Relaxed surfaces of CsS3Sc2 (P-3m1)

Miller indices refer to the conventional cell with roughly a = 3.8 Å, c = 10.9 Å. A slab's termination, or an adsorbate's site, needn't be the most stable one. Unless it was free, the lattice is the bulk crystal's, which may come from another functional.

A (01-12) slab (5 Cs, 15 S and 10 Sc atoms), relaxed in PBEsol:
30
Lattice="3.7428 0 0 0 12.6327 0 0 0 28.266" pbc="T T F"
S 1.871 2.853 8.113
Cs 0 12.502 8.074
S 1.871 6.314 8.599
Sc 0 4.434 8.656
S 1.871 9.8 8.849
Sc 0 8.091 9.041
S 0 4.389 11.089
Cs 1.871 1.574 11.227
Sc 1.871 6.164 11.286
S 0 7.965 11.494
Sc 1.871 9.791 11.467
S 0 11.519 11.615
S 1.871 6.067 13.856
Cs 0 3.327 14.133
Sc 0 7.786 14.069
S 1.871 9.643 14.133
Sc 0 11.5 14.197
S 1.871 0.586 14.41
S 0 7.767 16.651
Sc 1.871 9.495 16.799
S 0 11.321 16.772
Sc 1.871 0.49 16.98
Cs 1.871 5.079 17.039
S 0 2.264 17.177
Sc 0 11.195 19.225
S 1.871 9.486 19.417
Sc 0 2.219 19.61
S 1.871 0.34 19.667
S 1.871 3.8 20.153
Cs 0 6.784 20.192

A (0001) slab (2 Cs, 6 S and 4 Sc atoms), relaxed in PBEsol:
12
Lattice="3.7428 0 0 0 6.4826 0 0 0 27.2225" pbc="T T F"
Cs 0 6.46 8.426
S 0 2.176 10.722
S 1.871 5.388 10.747
Sc 1.871 1.106 12.084
Sc 0 4.298 12.1
S 0 0 13.599
S 1.871 3.241 13.624
Sc 0 2.135 15.138
Sc 1.871 5.426 15.122
S 1.871 1.065 16.501
S 0 4.336 16.475
Cs 1.871 3.264 18.797

A (10-10) slab (5 Cs, 15 S and 10 Sc atoms), relaxed in PBEsol:
30
Lattice="3.7428 0 0 0 10.8425 0 0 0 33.667" pbc="T T F"
S 1.871 3.051 8.115
Sc 0 3.965 9.392
Cs 1.871 0.298 9.674
S 1.871 5.557 10.409
S 0 2.511 11.395
Sc 0 6.776 11.708
S 1.871 8.346 12.387
Sc 1.871 3.933 12.554
Cs 0 -0.001 13.482
S 0 5.357 13.696
Sc 1.871 6.922 14.648
S 1.871 2.514 14.688
S 0 8.308 15.711
Sc 0 3.872 15.782
Cs 1.871 0 16.834
S 1.871 5.421 16.834
Sc 0 6.97 17.885
S 0 2.534 17.956
Sc 1.871 3.921 19.019
S 1.871 8.329 18.979
S 0 5.486 19.971
Cs 0 0.001 20.185
Sc 1.871 6.91 21.113
S 1.871 2.496 21.28
Sc 0 4.066 21.959
S 0 8.332 22.272
S 1.871 5.285 23.258
Cs 1.871 10.544 23.993
Sc 0 6.878 24.276
S 1.871 7.792 25.553
